Relaxed surfaces of TaNaO2Ti2C2 (R-3m)

Miller indices refer to the conventional cell with roughly a = 3.1 Å, c = 30.8 Å. A slab's termination, or an adsorbate's site, needn't be the most stable one. Unless it was free, the lattice is the bulk crystal's, which may come from another functional.

A (0001) slab (4 C, 2 Na, 4 O, 2 Ta and 4 Ti atoms), relaxed in r2SCAN:
16
Lattice="3.0721 0 0 0 5.3211 0 0 0 25.3184" pbc="T T F"
Na 0 5.302 7.585
O 1.536 0.85 9.025
O 0 3.58 9.093
Ti 0 1.801 10.126
Ti 1.536 4.417 10.174
C 0 0.01 11.344
C 1.536 2.651 11.331
Ta 1.536 0.887 12.659
Ta 0 3.547 12.659
C 0 1.764 13.974
C 1.536 4.443 13.987
Ti 1.536 2.678 15.144
Ti 0 5.294 15.193
O 0 3.515 16.226
O 1.536 0.924 16.293
Na 0 1.793 17.733

A (0001) slab (2 C, 1 Na, 2 O, 1 Ta and 2 Ti atoms), relaxed in r2SCAN with the first 3 atoms held:
8
Lattice="3.0721 0 0 -1.5361 2.6605 0 0 0 23.7433" pbc="T T F"
Ti 0 1.774 10.18
C 0 0 11.332
Ta 1.536 0.887 12.659
Na 0 0 7.5
O 1.536 0.887 8.981
C 0 1.774 13.98
Ti 0 0 15.274
O 1.536 0.887 16.156

A (01-18) slab (10 C, 5 Na, 10 O, 5 Ta and 10 Ti atoms), relaxed in r2SCAN:
40
Lattice="3.0721 0 0 0 12.6047 0 0 0 24.0034" pbc="T T F"
O 0 2.876 7.527
Na 1.536 4.771 7.473
C 0 9.542 7.524
C 0 0.087 7.561
Ti 1.536 1.554 7.748
Ta 1.536 11.135 7.7
O 0 6.639 7.762
Ti 1.536 8.081 7.783
O 1.536 1.514 9.663
Ti 0 0.016 9.787
Na 0 3.359 9.817
C 1.536 8.025 9.792
Ta 0 9.631 9.83
C 1.536 11.198 9.783
O 1.536 5.122 9.938
Ti 0 6.538 9.875
O 0 0.032 11.867
Ti 1.536 11.168 11.898
Na 1.536 1.81 12.002
C 0 6.524 11.976
Ta 1.536 8.112 12.002
C 0 9.7 12.028
O 0 3.588 12.137
Ti 1.536 5.056 12.106
Ti 0 9.687 14.128
O 1.536 11.102 14.065
Na 0 0.26 14.186
Ti 0 3.604 14.217
C 1.536 5.026 14.22
Ta 0 6.593 14.173
C 1.536 8.199 14.211
O 1.536 2.106 14.34
Ti 1.536 8.143 16.221
O 0 9.585 16.242
Ti 1.536 2.065 16.256
Ta 1.536 5.089 16.303
C 0 3.533 16.443
O 0 0.744 16.476
C 0 6.682 16.48
Na 1.536 11.453 16.531
